Trigonal Y3C2I from first principles

The formula and the starting structure were drawn at random, so another structure may well be more stable.

Structure relaxed by PBE in the program Quantum ESPRESSO. Also run on that structure: the hybrid HSEsol (VASP) and r2SCAN (VASP). Relaxed separately: the machine-learned potential MACE-MPA-0.

Computing times, on virtual CPUs of a shared server
Method | k-points | One run
PBE (Quantum ESPRESSO) | 8×8×3 | 2.1 min on 1 CPU
r2SCAN (VASP) | 8×8×3 | not given
HSEsol (VASP) | 5×5×2 | not given
MACE-MPA-0 | n/a | under 1 s on 1 CPU
One run is the wall time to compute the 6-atom cell from scratch, at fixed geometry with those k-points, plus any analysis of its bands, orbitals and charges, which differs between methods.

The HSEsol k-mesh misses a band edge, which was reached by a step of 0.23 eV along the PBE bands. Spin-orbit coupling is left out of the properties listed below, though the crystal holds I. The formation energy's elemental references include diamond-cubic C and the I2 molecule.

The crystal is trigonal (P-3m1). Its primitive cell in JSON:
{"lattice_angstrom": [[3.7337, 0.0, 0.0], [-1.8668, 3.2335, 0.0], [0.0, 0.0, 10.4361]], "species": ["C", "C", "Y", "Y", "Y", "I"], "fractional": [[0.6667, 0.3333, 0.6519], [0.3333, 0.6667, 0.3481], [0.3333, 0.6667, 0.7571], [0.0, 0.0, 0.5], [0.6667, 0.3333, 0.2429], [0.0, 0.0, 0.0]]}

Band gap (eV): PBE gives 0.34, HSEsol gives 1.01, r2SCAN gives 0.64
Formation energy (eV/atom): PBE gives −0.719, MACE-MPA-0 gives −0.712
Volume per atom (Å³): PBE gives 21.00, MACE-MPA-0 gives 21.45
Bulk modulus (GPa): MACE-MPA-0 gives 78

In PBE the gap is direct; the valence edge is mainly C p and Y d; the conduction edge is mainly Y d.

At 0 K, MACE-MPA-0 finds no imaginary vibration in a supercell of 24 atoms.